Relaxed structures: P42/mnm SnO2(100) on Cmce KO(110)

2 cells of SnO2(100) on 1 of KO(110), with [010] along [1-10]; the film is strained by +1.0% and +0.2% in the plane and −0.8% along its normal. The learned potential PET-MAD placed the film on the substrate, for up to three pairs of terminations. DFT then relaxed up to 6 Å on each side of the interface, with the rest of the substrate held and the rest of the film rigid, and the same atoms of each slab alone.

The interface (16 K, 48 O and 16 Sn atoms), relaxed in r2SCAN+rVV10:
80
Lattice="4.8002 0 0 0 6.4235 0 0 0 51.84" pbc="T T F"
K 3.702 5.008 6.638
O 1.308 5.947 6.796
K 4.712 1.607 7.484
O 2.223 0.432 7.581
O 3.852 3.647 8.988
K 1.427 4.822 9.104
K 2.344 1.616 9.922
O 4.712 2.761 9.86
K 3.911 4.818 11.441
O 1.521 5.98 11.45
O 2.404 0.443 12.302
K 0.014 1.606 12.311
O 4.009 3.655 13.848
K 1.599 4.818 13.839
K 2.502 1.606 14.71
O 0.092 2.768 14.7
K 4.086 4.818 16.238
O 1.696 5.98 16.247
O 2.579 0.443 17.099
K 0.189 1.606 17.108
O 4.184 3.655 18.645
K 1.774 4.818 18.636
K 2.682 1.61 19.542
O 0.269 2.765 19.469
K 4.279 4.831 21.052
O 1.9 5.963 21.14
K 0.37 1.563 21.837
O 2.766 0.446 21.953
O 4.456 3.708 23.339
K 1.978 4.987 23.821
O 0.532 2.825 24.038
K 2.954 1.881 24.425
O 2.079 0.303 26.422
O 2.224 3.528 26.522
Sn 1.552 1.922 27.59
Sn 1.58 5.126 27.595
O 0.497 0.309 28.439
O 0.477 3.529 28.42
O 2.984 1.907 29.015
O 2.987 5.141 29.03
Sn 3.928 0.314 29.975
Sn 3.918 3.523 29.961
O 0.058 1.923 30.866
O 0.057 5.126 30.868
O 2.435 0.313 31.375
O 2.433 3.523 31.369
Sn 1.526 1.917 32.318
Sn 1.526 5.129 32.318
O 0.627 0.316 33.265
O 0.627 3.528 33.265
O 3.025 1.923 33.731
O 3.025 5.135 33.731
Sn 3.926 0.312 34.675
Sn 3.926 3.524 34.675
O 0.026 1.913 35.619
O 0.026 5.125 35.619
O 2.427 0.307 36.087
O 2.427 3.518 36.087
Sn 1.526 1.917 37.03
Sn 1.526 5.129 37.03
O 0.627 0.316 37.977
O 0.627 3.528 37.977
O 3.025 1.923 38.443
O 3.025 5.135 38.443
Sn 3.926 0.312 39.387
Sn 3.926 3.524 39.387
O 0.038 1.918 40.313
O 0.038 5.13 40.313
O 2.444 0.31 40.817
O 2.444 3.522 40.817
Sn 1.52 1.916 41.738
Sn 1.52 5.128 41.738
O 0.567 0.311 42.638
O 0.567 3.523 42.638
O 2.887 1.917 43.248
O 2.887 5.129 43.248
Sn 3.982 0.311 44.122
Sn 3.982 3.523 44.122
O 4.567 1.917 45.159
O 4.567 5.129 45.159

The strained slab of P42/mnm SnO2(100) alone (32 O and 16 Sn atoms), relaxed in r2SCAN+rVV10:
48
Lattice="4.8002 0 0 0 6.4235 0 0 0 32" pbc="T T F"
O 2.204 0.31 6.706
O 2.204 3.522 6.706
Sn 1.611 1.916 7.74
Sn 1.611 5.128 7.74
O 0.507 0.31 8.608
O 0.507 3.522 8.608
O 2.989 1.915 9.222
O 2.989 5.127 9.222
Sn 3.946 0.31 10.121
Sn 3.946 3.521 10.121
O 0.069 1.915 11.043
O 0.069 5.127 11.043
O 2.465 0.309 11.543
O 2.465 3.521 11.543
Sn 1.55 1.914 12.469
Sn 1.55 5.126 12.469
O 0.651 0.313 13.415
O 0.651 3.525 13.415
O 3.049 1.92 13.881
O 3.049 5.131 13.881
Sn 3.95 0.309 14.825
Sn 3.95 3.521 14.825
O 0.05 1.91 15.77
O 0.05 5.122 15.77
O 2.451 0.304 16.237
O 2.451 3.515 16.237
Sn 1.55 1.914 17.181
Sn 1.55 5.126 17.181
O 0.651 0.313 18.127
O 0.651 3.525 18.127
O 3.049 1.92 18.593
O 3.049 5.131 18.593
Sn 3.95 0.309 19.537
Sn 3.95 3.521 19.537
O 0.062 1.915 20.463
O 0.062 5.127 20.463
O 2.468 0.307 20.967
O 2.468 3.519 20.967
Sn 1.544 1.913 21.889
Sn 1.544 5.125 21.889
O 0.591 0.308 22.789
O 0.591 3.52 22.789
O 2.911 1.914 23.399
O 2.911 5.126 23.399
Sn 4.006 0.308 24.273
Sn 4.006 3.52 24.273
O 4.591 1.914 25.309
O 4.591 5.125 25.309
